Relaxed structures: Im-3m W(111) on P63/mmc Co(0001)

1 cell of W(111) on 3 of Co(0001), with [1-10] along [1-100]; the film is strained by −4.4% and −4.4% in the plane and +4.2% along its normal. The learned potential PET-MAD placed the film on the substrate, for up to three pairs of terminations. DFT then relaxed up to 6 Å on each side of the interface, with the rest of the substrate held and the rest of the film rigid, and the same atoms of each slab alone.

The interface (Co18W13), relaxed in r2SCAN+rVV10:
31
Lattice="0 4.2717 0 -3.6994 -2.1358 0 0 0 36" pbc="T T F"
Co -1.233 -0.712 6.531
Co -2.466 1.424 6.531
Co 0 1.424 6.531
Co -2.466 -1.424 8.532
Co -1.233 0.712 8.532
Co 0 2.848 8.532
Co -1.233 -0.712 10.534
Co -2.466 1.424 10.534
Co 0 1.424 10.534
Co -1.236 0.712 12.494
Co -2.46 2.845 12.497
Co 0 2.841 12.498
Co -1.219 -0.699 14.538
Co -2.479 1.438 14.537
Co -0.005 1.406 14.538
Co -2.418 -1.371 16.503
Co -3.699 0.652 16.496
Co -1.304 0.747 16.523
W -3.681 2.118 18.47
W -2.453 -0.017 19.235
W -1.219 2.126 20.219
W -3.692 2.119 21.179
W -2.456 -0.012 22.122
W -1.224 2.124 23.077
W -3.695 2.118 24.041
W -2.461 -0.018 24.991
W -1.228 2.117 25.938
W -3.693 2.116 26.901
W -2.459 -0.021 27.868
W -1.225 2.114 28.741
W -3.691 2.114 29.548

The strained slab of Im-3m W(111) alone (W13), relaxed in r2SCAN+rVV10:
13
Lattice="0 4.2717 0 -3.6994 -2.1358 0 0 0 25.6" pbc="T T F"
W -0.004 4.246 7.286
W -2.46 -0.008 8.097
W -1.225 2.131 8.928
W -3.694 2.126 9.925
W -2.459 -0.007 10.869
W -1.226 2.129 11.838
W -3.695 2.125 12.802
W -2.462 -0.012 13.753
W -1.228 2.123 14.699
W -3.694 2.122 15.662
W -2.46 -0.015 16.629
W -1.226 2.12 17.502
W -3.692 2.121 18.309
